Relaxed surfaces of TiGeNi6 (Fm-3m)

Miller indices refer to the conventional cell with roughly a = 7.1 Å. A slab's termination, or an adsorbate's site, needn't be the most stable one. Unless it was free, the lattice is the bulk crystal's, which may come from another functional.

A (111) slab (3 Ge, 18 Ni and 3 Ti atoms), relaxed in r2SCAN with the first 8 atoms held:
24
Lattice="5.0216 0 0 -2.5108 4.3489 0 0 0 24.9504" pbc="T T F"
Ni 1.255 0.725 11.45
Ni 3.766 0.725 11.45
Ti 0 2.899 11.45
Ni 2.511 2.899 11.45
Ge 0 0 13.5
Ni 2.511 0 13.5
Ni -1.255 2.174 13.5
Ni 1.255 2.174 13.5
Ti 0 0 7.259
Ni 2.511 0.02 7.422
Ni 1.273 2.164 7.422
Ni 3.749 2.164 7.422
Ni 0 1.437 9.396
Ge 2.511 1.45 9.417
Ni -1.266 3.63 9.396
Ni 1.266 3.63 9.396
Ni 0 1.447 15.533
Ni -1.258 3.625 15.533
Ni 1.258 3.625 15.533
Ti 2.511 1.45 15.622
Ni 1.251 0.722 17.561
Ni 3.77 0.722 17.561
Ge 0 2.899 17.602
Ni 2.511 2.904 17.561

A (331) slab (7 Ge, 42 Ni and 7 Ti atoms), relaxed in r2SCAN with the first 24 atoms held:
56
Lattice="5.0216 0 0 2.5108 10.9444 0 0 0 25.29" pbc="T T F"
Ni 1.255 2.592 10.608
Ni 3.766 2.592 10.608
Ni 2.511 8.064 10.608
Ti 5.022 8.064 10.608
Ni 2.511 4.608 11.423
Ge 5.022 4.608 11.423
Ni 3.766 10.08 11.423
Ni 6.277 10.08 11.423
Ni 2.511 1.152 12.238
Ti 5.022 1.152 12.238
Ni 3.766 6.624 12.238
Ni 6.277 6.624 12.238
Ni 1.255 3.168 13.052
Ni 3.766 3.168 13.052
Ge 2.511 8.64 13.052
Ni 5.022 8.64 13.052
Ti 2.511 5.184 13.867
Ni 5.022 5.184 13.867
Ni 3.766 10.656 13.867
Ni 6.277 10.656 13.867
Ge 2.511 1.728 14.682
Ni 5.022 1.728 14.682
Ni 3.766 7.2 14.682
Ni 6.277 7.2 14.682
Ti 5.022 0.047 7.395
Ni 3.775 5.551 7.496
Ni 6.268 5.551 7.496
Ni 2.511 0.063 7.552
Ni 1.246 2 8.193
Ni 3.776 2 8.193
Ge 2.511 7.502 8.203
Ni 5.022 7.528 8.245
Ti 2.511 4.031 8.869
Ni 5.022 4.019 8.948
Ni 3.741 9.485 8.915
Ni 6.302 9.485 8.915
Ni 5.022 0.548 9.761
Ni 3.768 6.032 9.837
Ni 6.275 6.032 9.837
Ge 2.511 0.596 9.851
Ni 2.511 9.208 15.423
Ni 1.243 3.742 15.475
Ni 3.778 3.742 15.475
Ti 5.022 9.194 15.586
Ni 1.243 0.323 16.332
Ni 3.778 0.323 16.332
Ni 2.511 5.777 16.282
Ge 5.022 5.799 16.373
Ni 2.511 2.292 17.059
Ni 3.761 7.757 17.104
Ni 6.282 7.757 17.104
Ti 5.022 2.331 17.2
Ni 1.263 4.281 17.788
Ni 3.759 4.281 17.788
Ge 2.511 9.717 17.751
Ni 5.022 9.807 17.84

A (110) slab (5 Ge, 30 Ni and 5 Ti atoms), relaxed in r2SCAN:
40
Lattice="5.0216 0 0 0 7.1017 0 0 0 27.2541" pbc="T T F"
Ni 1.253 1.798 7.545
Ni 3.769 1.798 7.545
Ti 0 0.002 8.525
Ni 2.511 0.012 8.674
Ge 0 3.574 8.67
Ni 2.511 3.579 8.685
Ni 1.242 5.34 9.807
Ni 3.779 5.34 9.807
Ni 1.248 1.75 9.908
Ni 3.773 1.75 9.908
Ni 0 3.555 11.14
Ti 2.511 3.56 11.092
Ni 0 7.08 11.096
Ge 2.511 7.07 11.136
Ni 1.259 1.764 12.376
Ni 3.763 1.764 12.376
Ni 1.255 5.321 12.371
Ni 3.767 5.321 12.371
Ge 0 3.535 13.627
Ni 2.511 3.548 13.627
Ti 0 7.098 13.627
Ni 2.511 7.092 13.627
Ni 1.259 1.764 14.878
Ni 3.763 1.764 14.878
Ni 1.255 5.321 14.883
Ni 3.767 5.321 14.883
Ni 0 3.555 16.114
Ge 2.511 7.07 16.118
Ti 2.511 3.56 16.162
Ni 0 7.08 16.159
Ni 1.248 1.75 17.347
Ni 3.773 1.75 17.347
Ni 1.242 5.34 17.447
Ni 3.779 5.34 17.447
Ni 2.511 0.012 18.58
Ge 0 3.574 18.585
Ni 2.511 3.579 18.569
Ti 0 0.002 18.729
Ni 1.253 1.798 19.71
Ni 3.769 1.798 19.71

A (211) slab (8 Ge, 48 Ni and 8 Ti atoms), relaxed in r2SCAN with the first 20 atoms held:
64
Lattice="5.0216 0 0 0 12.3005 0 0 0 26.297" pbc="T T F"
Ni 1.255 2.05 11.699
Ni 3.766 2.05 11.699
Ni 1.255 8.2 11.699
Ni 3.766 8.2 11.699
Ni 0 0 12.424
Ti 2.511 0 12.424
Ni 0 6.15 12.424
Ge 2.511 6.15 12.424
Ni 1.255 4.1 13.148
Ni 3.766 4.1 13.148
Ni 1.255 10.25 13.148
Ni 3.766 10.25 13.148
Ge 0 2.05 13.873
Ni 2.511 2.05 13.873
Ti 0 8.2 13.873
Ni 2.511 8.2 13.873
Ni 1.255 0 14.598
Ni 3.766 0 14.598
Ni 1.255 6.15 14.598
Ni 3.766 6.15 14.598
Ni 1.265 1.907 7.516
Ni 3.757 1.907 7.516
Ti 0 12.254 7.994
Ni 2.511 6.037 8.223
Ge 0 6.068 8.238
Ni 2.511 12.227 8.15
Ni 1.235 4.049 8.79
Ni 3.787 4.049 8.79
Ni 1.227 10.234 8.902
Ni 3.795 10.234 8.902
Ti 2.511 8.206 9.352
Ni 0 8.162 9.484
Ni 0 2.032 9.552
Ge 2.511 2.036 9.571
Ni 1.273 6.169 10.294
Ni 3.748 6.169 10.294
Ni 1.246 12.293 10.258
Ni 3.776 12.293 10.258
Ti 0 4.1 10.924
Ni 2.511 4.099 10.971
Ge 0 10.238 11.008
Ni 2.511 10.233 10.99
Ni 0 4.109 15.31
Ni 0 10.242 15.326
Ti 2.511 4.112 15.369
Ge 2.511 10.237 15.359
Ni 1.257 2.054 16.024
Ni 3.765 2.054 16.024
Ni 1.277 8.185 16.036
Ni 3.745 8.185 16.036
Ni 2.511 12.253 16.714
Ti 0 0.015 16.814
Ni 2.511 6.204 16.845
Ge 0 6.109 16.874
Ni 1.265 4.103 17.458
Ni 3.756 4.103 17.458
Ni 1.264 10.226 17.564
Ni 3.758 10.226 17.564
Ni 0 8.221 18.044
Ni 0 2.097 18.165
Ge 2.511 2.088 18.193
Ti 2.511 8.273 18.189
Ni 1.27 0.073 18.786
Ni 3.751 0.073 18.786
